Relaxed structures from a DFT study of a free-standing (100) film of 8 cation layers cut from antipolar orthorhombic (Pbca) HfO2; indexed on a 10.0 × 5.2 × 5.0 Å cell, bare

They can include metastable forms, forms that only their symmetry keeps from distorting, and reference structures, such as a clean host or a free molecule. Many lattices were held, and may come from another functional. Learned potentials proposed many of the starting structures, and made any amorphous part.

A film (16 Hf and 32 O atoms), relaxed in r2SCAN+rVV10:
48
Lattice="5.0416 0 0 0 5.2154 0 0 0 33.1" pbc="T T F"
O 2.04 3.4 6.979
O 4.56 4.431 6.98
Hf 3.699 2.95 7.963
Hf 1.178 4.88 7.963
O 2.487 1.201 8.777
O 5.007 1.415 8.777
O 0.031 3.9 9.388
O 2.551 3.931 9.387
Hf 3.79 0.234 10.212
Hf 1.269 2.382 10.212
O 0.634 0.657 11.153
O 3.154 1.958 11.154
O 0.656 3.25 11.973
O 3.177 4.58 11.973
Hf 3.804 2.805 12.905
Hf 1.283 5.026 12.905
O 5.026 1.244 13.821
O 2.505 1.371 13.821
O 2.526 3.857 14.29
O 0.005 3.973 14.29
Hf 3.749 0.191 15.205
Hf 1.229 2.425 15.205
O 1.863 0.653 16.144
O 4.383 1.963 16.144
O 1.862 3.26 16.955
O 4.383 4.571 16.956
Hf 3.75 2.798 17.895
Hf 1.229 5.033 17.895
O 2.526 1.25 18.81
O 0.006 1.366 18.81
O 5.026 3.852 19.279
O 2.505 3.979 19.279
Hf 3.805 0.197 20.195
Hf 1.284 2.419 20.194
O 0.657 0.643 21.127
O 3.177 1.972 21.127
O 0.635 3.265 21.947
O 3.155 4.566 21.946
Hf 3.791 2.842 22.888
Hf 1.27 4.99 22.888
O 0.031 1.292 23.712
O 2.552 1.323 23.712
O 2.487 3.809 24.323
O 5.008 4.023 24.323
Hf 3.7 0.343 25.137
Hf 1.179 2.273 25.137
O 2.041 0.793 26.121
O 4.561 1.823 26.12

A film (16 Hf and 32 O atoms), relaxed in r2SCAN+rVV10:
48
Lattice="5.0416 0 0 0 5.2154 0 0 0 33.5" pbc="T T F"
O 2.027 3.397 7.004
O 4.548 4.43 7.004
Hf 3.688 2.949 7.986
Hf 1.167 4.878 7.986
O 2.476 1.198 8.798
O 4.996 1.413 8.799
O 0.02 3.897 9.41
O 2.541 3.929 9.411
Hf 3.78 0.232 10.233
Hf 1.259 2.38 10.233
O 0.625 0.655 11.174
O 3.145 1.956 11.174
O 0.648 3.248 11.993
O 3.169 4.578 11.995
Hf 3.796 2.803 12.926
Hf 1.275 5.024 12.925
O 5.018 1.242 13.839
O 2.495 1.37 13.841
O 2.517 3.856 14.311
O 5.039 3.972 14.307
Hf 3.741 0.188 15.222
Hf 1.22 2.423 15.224
O 1.855 0.654 16.168
O 4.374 1.963 16.156
O 1.851 3.26 16.978
O 4.376 4.571 16.966
Hf 3.737 2.795 17.903
Hf 1.223 5.034 17.92
O 2.525 1.245 18.842
O 5.031 1.365 18.824
O 5.012 3.851 19.273
O 2.502 3.969 19.309
Hf 3.808 0.166 20.237
Hf 1.261 2.409 20.194
O 0.649 0.671 21.145
O 3.086 1.944 21.196
O 0.562 3.376 21.879
O 3.173 4.661 22.019
Hf 3.911 2.721 22.833
Hf 1.304 4.967 22.953
O 0.062 1.296 23.634
O 2.386 3.378 23.978
O 4.969 3.806 24.504
O 2.336 0.755 24.603
Hf 1.089 2.215 25.357
Hf 3.523 4.732 25.589
O 4.8 0.961 26.27
O 2.295 3.442 26.496
